Relaxed structures from a DFT study of interstitial H in amorphous In-Ga-Zn oxide (In:Ga:Zn = 2:1:3)

They can include metastable forms and reference structures, such as a clean host or a free molecule. Learned potentials proposed many of the starting structures, and made any amorphous part.

A periodic cell (Ga12HIn24O90Zn36, charge +1), relaxed in r2SCAN:
163
Lattice="12.5601 0 0 0 12.5601 0 0 0 12.5601" pbc="T T T"
O 3.135 0.557 0.068
O 0.008 1.384 0.199
O 0.924 10.997 0.269
O 5.605 2.249 0.421
In 8.623 2.648 0.386
Zn 2.914 8.25 0.404
In 9.205 9.704 0.41
O 8.862 4.894 0.544
Zn 10.761 5.073 0.497
Ga 6.077 0.486 0.672
In 3.506 2.518 1.021
O 10.269 11.64 1.046
O 7.818 0.739 1.06
Zn 12.348 7.841 1.126
O 7.105 9.918 1.175
In 3.088 11.259 1.316
O 10.292 1.742 1.362
O 1.423 3.264 1.432
O 6.701 6.526 1.442
O 3.71 4.902 1.527
O 11.936 6 1.618
Zn 12.158 11.197 1.734
In 1.609 5.417 1.751
O 1.704 7.569 1.756
O 5.22 11.911 1.829
Ga 9.166 0.224 2.199
Ga 7.783 5.19 2.23
Zn 7.419 8.164 2.229
In 12.412 2.066 2.267
O 9.322 8.784 2.273
O 7.953 3.313 2.367
Zn 5.034 5.96 2.416
O 12.277 9.348 2.463
O 3.403 9.613 2.749
Ga 6.431 10.823 2.838
O 2.547 12.483 2.866
O 12.25 0.088 2.984
O 4.384 2.279 2.952
O 9.027 6.1 3.195
Zn 6.172 3.05 3.286
Zn 10.957 5.669 3.278
O 8.072 11.58 3.315
O 11.381 3.696 3.381
Ga 10.732 8.876 3.422
Zn 4.281 0.374 3.496
In 1.576 9.059 3.532
Zn 9.484 3.046 3.719
O 6.29 4.982 3.675
O 6.493 9.159 3.745
O 9.45 1.068 3.874
Zn 2.953 3.232 3.918
O 1.757 4.858 3.871
O 4.292 6.844 4.027
O 1.269 2.128 4.119
Zn 4.565 8.815 4.101
O 11.153 7.327 4.3
Zn 10.84 12.349 4.297
O 5.584 11.897 4.417
O 10.584 10.38 4.511
In 1.294 0.006 4.569
Zn 8.67 10.227 4.693
Zn 2.585 6.28 4.803
O 7.029 2.425 4.914
O 1.048 10.512 4.927
In 7.418 0.345 5.097
In 0.253 3.703 5.054
In 8.631 6.38 5.185
O 9.299 4.289 5.328
O 1.693 7.882 5.322
O 4.118 3.592 5.501
In 5.245 5.535 5.484
O 8.703 8.485 5.64
Zn 12.384 7.448 5.767
O 11.937 12.418 5.885
O 2.938 0.26 5.962
O 4.653 9.219 6.059
Zn 11.971 10.451 6.058
O 12.396 5.542 6.2
O 7.633 11.025 6.172
Zn 4.769 11.849 6.221
Zn 5.652 2.723 6.339
Zn 8.362 2.863 6.31
O 6.809 6.666 6.308
In 6.717 8.947 6.32
H 1.738 10.353 6.42
Zn 3.037 2.177 6.522
O 11.521 2.789 6.462
O 8.828 0.997 6.634
Zn 10.715 1.063 6.722
O 5.891 0.914 6.753
O 3.459 6.176 6.757
O 1.53 3.389 6.876
O 11.635 8.774 7.017
In 10.61 4.572 7.095
O 9.431 6.309 7.229
In 3.045 8.349 7.216
Zn 9.762 8.277 7.288
O 1.99 10.204 7.378
O 5.885 4.4 7.516
In 1.395 5.333 7.671
Zn 8.337 11.92 7.747
O 8.741 3.685 8.085
In 2.547 12.156 8.137
Zn 4.251 4.954 8.233
In 7.65 5.548 8.196
O 4.683 11.61 8.231
O 3.204 1.626 8.34
In 0.296 2.373 8.332
O 7.122 9.343 8.33
O 0.546 0.243 8.366
O 10.171 11.421 8.427
O 1.484 7.298 8.461
Zn 5.69 0.784 8.65
O 12.076 4.408 8.73
Zn 12.443 8.336 8.748
O 10.826 1.586 8.814
Zn 5.428 10.042 8.967
O 7.618 0.441 9.22
O 9.509 8.518 9.24
O 3.91 8.721 9.154
Ga 11.527 12.458 9.205
O 2.731 4.849 9.31
In 8.904 2.128 9.542
O 6.821 6.757 9.703
Ga 10.147 10.175 9.753
Zn 3.11 2.771 9.86
O 11.977 9.841 9.854
Ga 7.692 8.519 9.971
O 5.073 1.864 10.172
Ga 11.166 5.111 10.171
O 9.399 5.651 10.191
O 11.985 6.811 10.223
O 1.16 2.141 10.296
Zn 5.029 7.539 10.339
O 2.696 11.732 10.278
In 1.706 6.699 10.553
Zn 3.024 9.811 10.565
O 6.096 9.186 10.72
Zn 10.279 7.524 10.899
Zn 4.271 0.213 10.999
O 11.778 12.126 11.008
Zn 7.931 12.253 11.01
O 7.764 3.154 11.053
O 8.911 10.569 11.058
Ga 5.918 3.039 11.3
O 1.544 8.702 11.33
O 9.388 1.094 11.389
In 1.27 0.249 11.49
O 5.774 4.859 11.491
O 11.381 3.992 11.622
In 7.689 5.81 11.574
O 3.651 6.989 11.552
Ga 0.079 9.825 11.591
O 3.188 3.392 11.709
O 8.496 7.874 11.697
O 6.031 12.055 11.653
In 0.868 3.423 11.901
Zn 3.939 5.17 12.133
O 1.312 5.465 12.154
Ga 10.869 0.589 12.391
O 11.235 8.83 12.371
O 3.84 9.905 12.437
Zn 5.801 10.112 12.355

A periodic cell (Ga12HIn24O90Zn36, charge +1), relaxed in HSE06:
163
Lattice="12.5601 0 0 0 12.5601 0 0 0 12.5601" pbc="T T T"
O 3.126 0.549 0.083
O 0.015 1.376 0.216
O 0.915 10.985 0.258
O 5.601 2.233 0.421
In 8.615 2.648 0.399
Zn 2.909 8.243 0.394
In 9.202 9.698 0.406
O 8.847 4.887 0.549
Zn 10.746 5.048 0.486
Ga 6.085 0.477 0.672
In 3.512 2.513 1.015
O 7.819 0.746 1.065
Zn 12.346 7.823 1.139
O 10.27 11.652 1.052
O 7.112 9.932 1.173
In 3.103 11.25 1.324
O 10.293 1.76 1.352
O 1.433 3.252 1.438
O 3.698 4.902 1.522
O 6.697 6.534 1.48
O 11.933 5.978 1.605
In 1.608 5.41 1.742
Zn 12.157 11.198 1.727
O 1.699 7.556 1.751
O 5.23 11.91 1.835
Ga 9.169 0.232 2.195
Ga 7.776 5.191 2.234
Zn 7.411 8.182 2.225
In 12.415 2.067 2.272
O 9.325 8.78 2.258
O 7.951 3.317 2.366
Zn 5.029 5.947 2.413
O 12.276 9.342 2.468
O 3.381 9.599 2.749
Ga 6.442 10.833 2.843
O 4.371 2.28 2.939
O 2.553 12.449 2.877
O 12.266 0.094 2.977
O 9.029 6.069 3.209
Zn 6.174 3.039 3.283
Zn 10.965 5.664 3.27
O 8.07 11.593 3.328
O 11.39 3.684 3.394
Ga 10.725 8.875 3.416
Zn 4.283 0.377 3.483
In 1.564 9.067 3.533
Zn 9.485 3.045 3.721
O 6.269 4.96 3.672
O 6.481 9.176 3.742
O 9.471 1.063 3.859
Zn 2.934 3.239 3.902
O 1.73 4.86 3.862
O 4.28 6.827 4.019
O 1.259 2.125 4.138
Zn 4.558 8.799 4.093
O 11.138 7.328 4.295
Zn 10.857 12.342 4.286
O 5.587 11.921 4.429
O 10.579 10.372 4.504
In 1.296 0.003 4.565
Zn 8.674 10.24 4.716
Zn 2.567 6.282 4.793
O 7.038 2.408 4.908
O 1.051 10.519 4.924
In 7.419 0.341 5.104
In 0.245 3.698 5.066
In 8.652 6.379 5.183
O 9.297 4.289 5.347
O 1.676 7.886 5.301
O 4.091 3.588 5.494
In 5.229 5.533 5.456
O 8.691 8.477 5.638
Zn 12.374 7.443 5.76
O 11.937 12.415 5.877
O 2.917 0.268 5.971
Zn 11.977 10.447 6.047
O 4.659 9.139 6.059
O 12.382 5.537 6.207
O 7.635 11.028 6.189
Zn 4.761 11.928 6.231
Zn 5.637 2.724 6.296
Zn 8.367 2.856 6.319
O 6.813 6.639 6.263
In 6.713 8.934 6.296
H 1.759 10.364 6.419
Zn 2.999 2.184 6.53
O 11.514 2.811 6.478
O 8.848 0.995 6.607
Zn 10.738 1.074 6.721
O 3.438 6.176 6.736
O 5.913 0.939 6.77
O 1.506 3.398 6.9
O 11.63 8.768 7.021
In 10.592 4.577 7.11
O 9.408 6.304 7.24
In 3.042 8.344 7.216
Zn 9.752 8.274 7.296
O 2.02 10.215 7.368
O 5.854 4.404 7.474
In 1.363 5.34 7.682
Zn 8.365 11.957 7.743
O 8.713 3.704 8.104
In 7.583 5.549 8.113
In 2.542 12.17 8.148
Zn 4.204 4.949 8.173
O 4.681 11.619 8.233
O 3.221 1.624 8.34
O 7.098 9.265 8.303
O 0.541 0.27 8.362
In 0.283 2.39 8.354
O 1.495 7.299 8.455
O 10.18 11.435 8.451
Zn 5.693 0.793 8.661
O 12.065 4.417 8.728
O 10.817 1.605 8.82
Zn 12.449 8.343 8.753
Zn 5.429 10.024 8.924
O 3.905 8.726 9.148
O 7.634 0.466 9.222
O 9.506 8.541 9.248
Ga 11.528 12.484 9.213
O 2.713 4.848 9.296
In 8.905 2.148 9.559
O 6.841 6.714 9.684
Ga 10.153 10.188 9.772
Zn 3.102 2.772 9.858
O 11.977 9.845 9.874
Ga 7.687 8.481 9.954
O 5.076 1.869 10.185
Ga 11.229 5.123 10.201
O 12.032 6.821 10.226
O 1.161 2.141 10.307
O 9.484 5.676 10.293
Zn 5.034 7.551 10.333
O 2.687 11.745 10.282
In 1.718 6.698 10.552
Zn 3.024 9.82 10.569
O 6.108 9.183 10.698
Zn 10.28 7.526 10.897
Zn 4.266 0.224 11.017
O 11.782 12.161 11.005
Zn 7.945 12.266 11.009
O 7.766 3.153 11.069
O 8.943 10.595 11.086
Ga 5.92 3.042 11.313
O 1.555 8.696 11.326
O 9.393 1.115 11.395
In 1.264 0.241 11.507
O 5.796 4.857 11.516
In 7.718 5.789 11.549
O 3.655 6.985 11.537
O 11.433 3.987 11.63
Ga 0.083 9.796 11.601
O 3.201 3.38 11.715
O 8.47 7.875 11.686
O 6.036 12.058 11.655
In 0.896 3.414 11.915
Zn 3.946 5.168 12.133
O 1.344 5.451 12.145
Zn 5.814 10.11 12.335
Ga 10.87 0.605 12.395
O 11.233 8.81 12.373
O 3.845 9.907 12.447

A periodic cell (Ga12HIn24O90Zn36, charge -1), relaxed in r2SCAN:
163
Lattice="12.5601 0 0 0 12.5601 0 0 0 12.5601" pbc="T T T"
O 3.156 0.558 0.043
O 0.004 1.368 0.249
O 0.922 11.011 0.299
O 5.639 2.205 0.371
In 8.543 2.616 0.401
Zn 2.922 8.262 0.357
In 9.193 9.647 0.389
Zn 10.714 5.028 0.474
Ga 6.082 0.436 0.627
O 8.815 4.851 0.556
In 3.546 2.503 1.008
O 7.806 0.694 1.086
Zn 12.306 7.797 1.058
O 10.256 11.632 1.066
O 7.08 9.902 1.161
In 3.099 11.271 1.299
O 10.251 1.754 1.375
O 1.477 3.234 1.452
O 3.725 4.901 1.519
O 6.671 6.532 1.491
O 11.928 5.964 1.573
In 1.626 5.409 1.748
O 1.689 7.561 1.7
Zn 12.139 11.174 1.772
O 5.234 11.9 1.823
Ga 9.174 0.2 2.229
Ga 7.739 5.173 2.237
Zn 7.406 8.157 2.245
In 12.406 2.081 2.272
O 9.3 8.747 2.262
O 7.921 3.293 2.392
Zn 5.013 5.969 2.435
O 12.231 9.286 2.397
O 3.422 9.592 2.675
O 2.597 0.017 2.796
Ga 6.441 10.807 2.832
O 4.4 2.292 2.933
O 12.246 0.111 2.963
Zn 10.949 5.663 3.238
O 9.014 6.057 3.178
Zn 6.158 3.051 3.336
O 8.065 11.567 3.34
O 11.371 3.695 3.37
Ga 10.713 8.879 3.415
In 1.568 9.017 3.417
Zn 4.332 0.392 3.461
Zn 9.477 3.027 3.727
O 6.25 4.973 3.697
O 1.721 4.877 3.847
O 6.468 9.155 3.76
O 9.489 1.038 3.896
Zn 2.927 3.239 3.883
O 4.253 6.859 4.027
O 1.251 2.155 4.103
Zn 4.534 8.827 4.088
O 11.075 7.304 4.301
Zn 10.903 12.295 4.335
O 5.584 11.902 4.418
In 1.342 0.039 4.494
O 10.6 10.381 4.467
O 1.063 10.571 4.621
Zn 2.525 6.303 4.8
Zn 8.735 10.267 4.774
O 7.049 2.413 4.938
In 7.422 0.339 5.104
In 0.222 3.719 5.06
In 8.691 6.407 5.168
O 9.316 4.288 5.335
O 1.624 7.928 5.258
O 4.106 3.536 5.444
In 5.171 5.521 5.501
O 8.707 8.502 5.67
Zn 12.328 7.463 5.76
O 12.045 12.425 5.883
O 2.918 0.239 5.968
O 4.612 9.278 6.046
O 12.355 5.56 6.203
O 6.797 6.677 6.224
Zn 12.485 10.495 6.175
O 7.615 11.034 6.195
Zn 4.73 11.861 6.209
Zn 8.41 2.841 6.308
In 6.699 8.943 6.297
Zn 5.662 2.747 6.37
Zn 3.037 2.195 6.511
O 11.507 2.79 6.474
O 8.875 0.973 6.628
O 5.866 0.922 6.749
Zn 10.782 1.03 6.737
O 3.325 6.212 6.675
O 1.518 3.433 6.802
O 11.662 8.852 6.958
In 10.607 4.568 7.156
O 9.43 6.314 7.221
In 2.94 8.474 7.155
Zn 9.839 8.282 7.294
O 5.793 4.42 7.438
O 1.616 10.153 7.533
In 1.39 5.368 7.652
Zn 8.359 11.926 7.753
In 7.553 5.55 8.046
O 8.694 3.7 8.078
In 2.432 12.076 8.101
O 4.626 11.633 8.224
O 2.884 1.626 8.321
In 0.408 2.35 8.321
O 7.094 9.319 8.319
O 0.451 0.223 8.411
Zn 4.264 5.341 8.372
O 1.439 7.335 8.472
Zn 0.32 8.941 8.507
O 10.135 11.445 8.496
Zn 5.728 0.732 8.641
O 12.112 4.374 8.743
H 4.983 6.735 8.664
O 10.802 1.646 8.84
Zn 5.407 10.037 8.937
O 3.786 8.917 9.098
O 7.624 0.457 9.217
O 9.523 8.502 9.234
O 2.657 4.808 9.286
Ga 11.443 12.523 9.286
In 8.887 2.172 9.562
O 7.085 6.676 9.692
Zn 3.086 2.825 9.802
Ga 10.147 10.143 9.769
O 11.976 9.883 9.891
Ga 7.697 8.456 9.959
O 5.026 1.868 10.076
Zn 4.899 7.503 10.127
O 1.147 2.132 10.349
Ga 11.282 4.993 10.266
O 9.547 5.551 10.308
O 2.646 11.778 10.268
O 12.049 6.649 10.546
In 1.63 6.721 10.555
Zn 2.971 9.867 10.567
O 6.055 9.059 10.68
Zn 10.31 7.452 10.847
Zn 4.245 0.225 10.948
O 7.702 3.149 11.049
Zn 7.945 12.244 10.996
O 8.899 10.561 11.061
O 11.74 12.152 11.064
Ga 5.822 3.057 11.259
O 9.362 1.103 11.406
O 1.522 8.733 11.353
In 1.25 0.256 11.51
O 5.755 4.877 11.476
In 7.74 5.729 11.496
O 3.616 7.029 11.498
Ga 0.062 9.844 11.627
O 6.021 12.022 11.601
O 3.312 3.359 11.681
O 11.426 3.856 11.715
O 8.534 7.857 11.698
In 0.921 3.399 11.943
Zn 3.897 5.212 12.108
O 1.473 5.401 12.172
Zn 5.804 10.04 12.294
Ga 10.846 0.609 12.438
O 11.21 8.854 12.358
O 3.839 9.936 12.405

A periodic cell (Ga12HIn24O90Zn36, charge -1), relaxed in HSE06:
163
Lattice="12.5601 0 0 0 12.5601 0 0 0 12.5601" pbc="T T T"
O 3.141 0.559 0.064
O 0.011 1.375 0.241
O 0.913 11.011 0.278
O 5.63 2.201 0.389
In 8.562 2.626 0.413
Zn 10.706 5.023 0.436
Zn 2.907 8.262 0.364
In 9.186 9.643 0.376
Ga 6.097 0.439 0.636
O 8.808 4.856 0.568
In 3.544 2.506 1.005
O 7.815 0.718 1.092
Zn 12.302 7.786 1.066
O 10.259 11.651 1.062
O 7.084 9.914 1.155
In 3.11 11.267 1.307
O 10.266 1.774 1.357
O 1.474 3.229 1.454
O 3.709 4.901 1.516
O 6.673 6.53 1.519
O 11.911 5.951 1.558
In 1.617 5.401 1.741
O 1.68 7.547 1.71
Zn 12.139 11.181 1.756
O 5.242 11.905 1.827
Ga 9.179 0.209 2.225
Ga 7.746 5.176 2.247
Zn 7.399 8.173 2.233
O 9.304 8.735 2.232
In 12.406 2.084 2.268
O 7.933 3.3 2.392
Zn 5.012 5.946 2.437
O 12.231 9.289 2.388
O 3.398 9.579 2.677
Ga 6.446 10.816 2.831
O 2.604 12.542 2.81
O 12.268 0.12 2.948
O 4.392 2.297 2.923
Zn 10.955 5.659 3.233
O 9.017 6.044 3.202
Zn 6.169 3.041 3.325
O 8.05 11.593 3.346
Zn 4.335 0.4 3.449
O 11.387 3.686 3.389
Ga 10.709 8.874 3.394
In 1.552 9.02 3.416
Zn 9.49 3.018 3.729
O 6.239 4.954 3.702
O 6.455 9.169 3.746
O 1.706 4.876 3.845
O 9.528 1.031 3.877
Zn 2.92 3.242 3.877
O 4.251 6.834 4.028
O 1.252 2.149 4.12
Zn 4.528 8.806 4.082
O 11.094 7.31 4.281
Zn 10.929 12.264 4.311
O 10.565 10.371 4.43
O 5.576 11.916 4.429
In 1.343 0.032 4.489
O 1.042 10.572 4.608
Zn 2.518 6.306 4.793
Zn 8.717 10.264 4.782
O 7.052 2.391 4.927
In 7.412 0.327 5.112
In 0.229 3.701 5.075
In 8.677 6.399 5.171
O 1.626 7.935 5.249
O 9.302 4.285 5.345
O 4.072 3.531 5.455
In 5.161 5.51 5.491
Zn 12.333 7.455 5.749
O 8.688 8.487 5.666
O 12.043 12.413 5.876
O 2.887 0.237 5.977
O 4.612 9.188 6.049
O 12.376 5.544 6.204
O 6.793 6.653 6.204
Zn 12.524 10.496 6.199
O 7.612 11.027 6.207
Zn 4.722 11.93 6.216
Zn 5.641 2.743 6.329
Zn 8.404 2.832 6.314
In 6.691 8.922 6.292
Zn 2.998 2.183 6.542
O 11.485 2.804 6.475
O 8.882 0.967 6.597
Zn 10.785 1.029 6.704
O 3.309 6.194 6.674
O 5.893 0.936 6.759
O 1.484 3.392 6.875
O 11.666 8.841 6.956
In 10.594 4.582 7.134
O 9.417 6.308 7.216
In 2.933 8.473 7.166
Zn 9.835 8.28 7.29
O 5.788 4.42 7.41
O 1.619 10.161 7.55
In 1.397 5.361 7.655
Zn 8.361 11.962 7.75
In 7.529 5.535 8.011
O 8.688 3.703 8.09
In 2.444 12.094 8.116
O 4.629 11.616 8.208
O 3.112 1.571 8.338
O 7.067 9.252 8.303
O 0.469 0.276 8.396
In 0.298 2.39 8.355
Zn 4.262 5.347 8.352
O 1.452 7.328 8.469
Zn 0.312 8.927 8.513
O 10.14 11.455 8.5
Zn 5.664 0.766 8.642
O 12.071 4.402 8.728
H 5.014 6.727 8.69
O 10.785 1.641 8.838
Zn 5.403 10.017 8.908
O 3.767 8.927 9.104
O 7.612 0.482 9.213
O 9.514 8.523 9.233
O 2.66 4.809 9.279
Ga 11.462 12.522 9.268
In 8.878 2.173 9.569
O 7.135 6.623 9.68
Zn 3.087 2.821 9.788
Ga 10.14 10.157 9.772
Ga 7.685 8.414 9.939
O 11.968 9.894 9.895
O 5.062 1.877 10.136
Zn 4.861 7.529 10.139
O 1.158 2.146 10.319
Ga 11.316 5.025 10.276
O 2.647 11.797 10.279
O 9.596 5.581 10.422
O 12.076 6.68 10.513
In 1.636 6.726 10.561
Zn 2.962 9.886 10.579
O 6.057 9.046 10.669
Zn 10.315 7.475 10.847
Zn 4.243 0.253 10.981
O 11.756 12.185 11.045
Zn 7.945 12.258 10.984
O 7.73 3.159 11.072
O 8.927 10.592 11.079
Ga 5.862 3.061 11.292
O 9.365 1.116 11.403
O 1.522 8.735 11.351
In 1.249 0.263 11.514
O 5.772 4.873 11.51
In 7.75 5.732 11.507
O 3.599 7.02 11.507
Ga 0.058 9.834 11.624
O 6.027 12.027 11.617
O 3.275 3.352 11.69
O 11.474 3.865 11.696
O 8.511 7.873 11.688
In 0.949 3.397 11.938
Zn 3.899 5.2 12.108
O 1.462 5.404 12.17
Zn 5.81 10.043 12.278
Ga 10.85 0.621 12.426
O 11.208 8.847 12.352
O 3.839 9.936 12.42

A periodic cell (Ga12HIn24O90Zn36, charge -1), relaxed in r2SCAN:
163
Lattice="12.5601 0 0 0 12.5601 0 0 0 12.5601" pbc="T T T"
O 3.163 0.581 0.079
O 0.038 1.385 0.188
In 8.754 2.705 0.334
Zn 10.912 5.254 0.314
O 0.936 11.067 0.313
In 9.203 9.77 0.401
O 5.59 2.265 0.465
O 8.994 4.907 0.49
Ga 6.104 0.513 0.673
Zn 3.419 8.141 0.753
O 7.845 0.795 1.043
In 3.498 2.565 1.045
Zn 12.398 7.92 1.005
O 7.115 9.947 1.131
O 10.277 11.655 1.056
O 6.902 6.485 1.257
In 3.042 11.27 1.287
O 10.333 1.735 1.367
O 1.39 3.28 1.453
O 3.692 4.859 1.495
H 4.795 7.644 1.485
O 11.985 6.077 1.612
O 1.73 7.588 1.698
In 1.616 5.433 1.778
Zn 12.179 11.2 1.784
O 5.237 11.918 1.805
Zn 7.401 8.166 2.14
Ga 9.171 0.254 2.191
Ga 7.868 5.19 2.185
Zn 4.985 6.124 2.249
O 9.317 8.764 2.23
In 12.412 2.093 2.275
O 8.019 3.326 2.334
O 12.248 9.324 2.403
O 3.391 9.645 2.73
Ga 6.439 10.821 2.811
O 2.566 12.558 2.817
O 12.251 0.133 2.984
O 4.395 2.312 2.983
Zn 6.198 3.095 3.189
Zn 10.986 5.682 3.234
O 9.056 6.089 3.218
O 8.074 11.593 3.297
Zn 4.308 0.389 3.44
O 11.41 3.712 3.42
Ga 10.726 8.858 3.39
O 6.247 5.046 3.492
In 1.565 9.001 3.463
Zn 9.511 3.063 3.718
O 6.495 9.143 3.683
O 9.461 1.08 3.869
O 1.755 4.865 3.905
Zn 2.97 3.253 3.954
Zn 4.568 8.8 4.049
O 4.244 6.841 4.054
O 1.302 2.137 4.169
O 11.167 7.325 4.299
Zn 10.856 12.354 4.304
O 10.593 10.388 4.449
O 5.582 11.895 4.375
In 1.332 0.002 4.535
Zn 8.704 10.248 4.713
O 1.012 10.534 4.693
O 7.007 2.453 4.857
Zn 2.569 6.267 4.89
In 7.391 0.359 5.053
In 0.271 3.688 5.108
In 8.626 6.4 5.195
O 9.288 4.288 5.33
O 1.674 7.906 5.312
In 5.285 5.541 5.373
O 4.088 3.645 5.574
O 8.742 8.505 5.662
Zn 12.384 7.42 5.789
O 11.96 12.407 5.884
O 2.915 0.201 5.978
O 4.642 9.337 6.004
Zn 12.138 10.432 5.968
O 7.581 11.021 6.131
O 6.76 6.759 6.157
Zn 4.751 11.76 6.168
Zn 5.642 2.723 6.293
Zn 8.347 2.851 6.279
O 12.426 5.517 6.254
In 6.716 8.951 6.299
O 11.493 2.752 6.484
O 8.8 0.978 6.59
Zn 2.992 2.114 6.583
O 5.867 0.906 6.701
Zn 10.692 0.993 6.746
O 3.377 6.258 6.808
O 1.5 3.339 6.965
O 11.665 8.82 6.957
In 10.607 4.561 7.084
In 3.029 8.451 7.145
O 9.396 6.282 7.237
Zn 9.848 8.237 7.279
O 6 4.442 7.428
O 1.782 10.05 7.683
Zn 8.207 11.943 7.72
In 1.41 5.321 7.794
O 8.781 3.584 8.065
Zn 4.326 4.961 8.107
In 2.5 12.013 8.118
O 4.657 11.547 8.164
O 7.103 9.358 8.325
O 0.538 0.191 8.405
O 3.318 1.48 8.355
In 0.199 2.332 8.364
In 7.746 5.448 8.378
O 10.043 11.434 8.373
Zn 0.368 8.985 8.499
Zn 5.5 0.812 8.589
O 1.212 7.199 8.682
O 10.81 1.455 8.83
O 11.958 4.406 8.799
Zn 5.382 10.011 8.973
O 3.883 8.688 9.11
O 7.519 0.444 9.198
O 2.875 4.686 9.219
O 9.455 8.419 9.223
Ga 11.526 12.286 9.201
In 8.882 2.051 9.53
Ga 9.976 10.127 9.628
O 6.724 6.74 9.708
O 11.825 9.992 9.726
Zn 3.122 2.75 9.809
Ga 7.602 8.465 9.946
O 9.164 5.487 10.107
O 5.071 1.884 10.198
Ga 10.928 4.933 10.237
O 1.152 2.139 10.259
Zn 4.912 7.489 10.311
O 2.732 11.732 10.296
Zn 2.983 9.755 10.595
O 6.026 9.154 10.715
In 1.416 6.864 10.755
Zn 10.246 7.624 10.948
Zn 4.282 0.228 11.007
O 11.702 6.456 11.004
O 8.868 10.578 11.021
Zn 7.9 12.26 10.98
O 7.742 3.063 11.061
O 1.314 8.905 11.126
O 11.835 12.07 11.055
Ga 5.907 3.047 11.341
O 9.428 1.044 11.372
In 1.335 0.284 11.487
O 5.716 4.858 11.526
O 3.494 7.022 11.509
Ga 12.501 10.09 11.512
O 3.134 3.328 11.701
O 11.259 3.769 11.654
In 7.595 5.888 11.709
O 8.455 7.903 11.66
O 6.036 12.069 11.662
In 0.824 3.385 11.897
Zn 3.776 5.165 12.033
O 1.373 5.385 12.172
O 11.199 8.989 12.323
Zn 5.768 10.126 12.334
Ga 10.902 0.586 12.403
O 3.812 9.906 12.431

A periodic cell (Ga12HIn24O90Zn36, charge -1), relaxed in HSE06:
163
Lattice="12.5601 0 0 0 12.5601 0 0 0 12.5601" pbc="T T T"
O 3.148 0.577 0.091
O 0.038 1.375 0.186
In 8.786 2.719 0.324
Zn 10.925 5.288 0.283
O 0.932 11.072 0.317
In 9.212 9.789 0.42
O 5.575 2.248 0.466
O 8.998 4.912 0.474
Ga 6.119 0.508 0.671
Zn 3.401 8.141 0.755
O 7.857 0.807 1.027
In 3.492 2.567 1.036
Zn 12.402 7.91 1.032
O 7.128 9.965 1.125
O 10.282 11.668 1.069
O 6.917 6.491 1.25
In 3.048 11.264 1.29
O 10.343 1.742 1.354
O 1.384 3.267 1.452
O 3.672 4.852 1.482
H 4.804 7.651 1.483
O 11.99 6.066 1.626
O 1.73 7.57 1.715
In 1.609 5.422 1.778
Zn 12.184 11.2 1.795
O 5.252 11.924 1.81
Zn 7.397 8.18 2.123
Ga 9.171 0.275 2.187
Ga 7.874 5.189 2.168
Zn 4.977 6.108 2.22
O 9.316 8.771 2.232
In 12.409 2.096 2.273
O 8.041 3.327 2.314
O 12.249 9.318 2.423
O 3.378 9.632 2.725
Ga 6.45 10.834 2.81
O 2.575 12.523 2.83
O 12.273 0.149 2.979
O 4.386 2.319 2.97
Zn 6.218 3.067 3.156
Zn 10.985 5.673 3.231
O 9.054 6.063 3.223
O 8.067 11.621 3.306
Zn 4.314 0.398 3.419
O 11.432 3.699 3.43
O 6.241 5.014 3.429
Ga 10.719 8.856 3.396
In 1.563 9.011 3.465
Zn 9.526 3.068 3.709
O 6.488 9.161 3.668
O 9.488 1.086 3.852
O 1.749 4.871 3.906
Zn 2.974 3.269 3.955
Zn 4.571 8.774 4.029
O 4.25 6.809 4.051
O 1.322 2.139 4.199
O 11.128 7.319 4.313
Zn 10.873 12.355 4.29
O 10.586 10.392 4.436
O 5.582 11.922 4.388
In 1.338 0.004 4.534
Zn 8.706 10.265 4.726
O 1.007 10.546 4.683
O 7.012 2.443 4.846
Zn 2.575 6.27 4.902
In 7.384 0.358 5.064
In 0.282 3.689 5.117
In 8.667 6.417 5.192
O 9.305 4.294 5.334
In 5.343 5.518 5.296
O 1.661 7.914 5.284
O 4.095 3.683 5.579
O 8.745 8.514 5.668
Zn 12.383 7.412 5.774
O 11.959 12.41 5.876
O 2.893 0.205 5.995
O 6.77 6.771 6.043
O 4.647 9.284 5.991
Zn 12.134 10.435 5.955
O 7.582 11.026 6.141
Zn 4.741 11.837 6.176
Zn 5.647 2.745 6.275
Zn 8.367 2.846 6.266
O 12.429 5.513 6.266
In 6.714 8.938 6.269
O 11.504 2.772 6.491
O 8.821 0.969 6.558
Zn 2.955 2.111 6.606
O 5.876 0.94 6.717
Zn 10.715 1.016 6.737
O 3.285 6.298 6.836
O 11.663 8.816 6.947
O 1.489 3.353 6.987
In 10.609 4.568 7.085
In 3.037 8.477 7.128
O 9.379 6.273 7.244
Zn 9.842 8.241 7.291
O 6.021 4.482 7.388
O 1.782 10.043 7.697
Zn 8.253 11.96 7.712
In 1.407 5.337 7.814
Zn 4.314 4.992 8.019
O 8.775 3.567 8.063
In 2.487 12.016 8.134
O 4.644 11.549 8.158
O 7.065 9.292 8.292
O 0.53 0.214 8.4
O 3.317 1.469 8.366
In 0.195 2.356 8.379
In 7.754 5.419 8.393
O 10.073 11.437 8.412
Zn 0.357 8.965 8.489
Zn 5.5 0.811 8.599
O 10.806 1.482 8.826
O 11.928 4.411 8.806
O 1.128 7.16 8.762
Zn 5.371 9.991 8.934
O 3.857 8.693 9.111
O 7.542 0.444 9.194
O 2.903 4.671 9.181
O 9.438 8.447 9.228
Ga 11.522 12.338 9.213
In 8.881 2.053 9.534
O 6.715 6.715 9.698
Ga 9.999 10.135 9.668
Zn 3.12 2.762 9.803
O 11.827 9.908 9.778
Ga 7.586 8.435 9.922
O 9.137 5.447 10.105
O 5.069 1.882 10.208
Ga 10.904 4.921 10.246
O 1.141 2.14 10.268
Zn 4.899 7.501 10.306
O 2.717 11.733 10.305
Zn 2.967 9.753 10.614
O 6.027 9.154 10.693
In 1.407 6.86 10.796
Zn 4.272 0.235 11.027
Zn 10.239 7.657 10.958
O 11.845 12.06 11.043
Zn 7.914 12.268 10.982
O 7.747 3.019 11.074
O 11.637 6.431 11.073
O 8.898 10.595 11.055
O 1.328 8.879 11.218
O 9.454 1.045 11.361
Ga 5.917 3.032 11.353
In 1.331 0.28 11.498
O 5.743 4.838 11.545
O 3.492 7.002 11.508
Ga 12.507 10.068 11.537
O 8.435 7.898 11.64
O 3.119 3.325 11.705
O 11.26 3.757 11.654
In 7.597 5.896 11.712
O 6.041 12.076 11.662
In 0.813 3.375 11.903
Zn 3.794 5.151 12.025
O 1.342 5.372 12.178
Zn 5.784 10.127 12.315
Ga 10.908 0.58 12.402
O 11.191 8.992 12.357
O 3.824 9.912 12.442
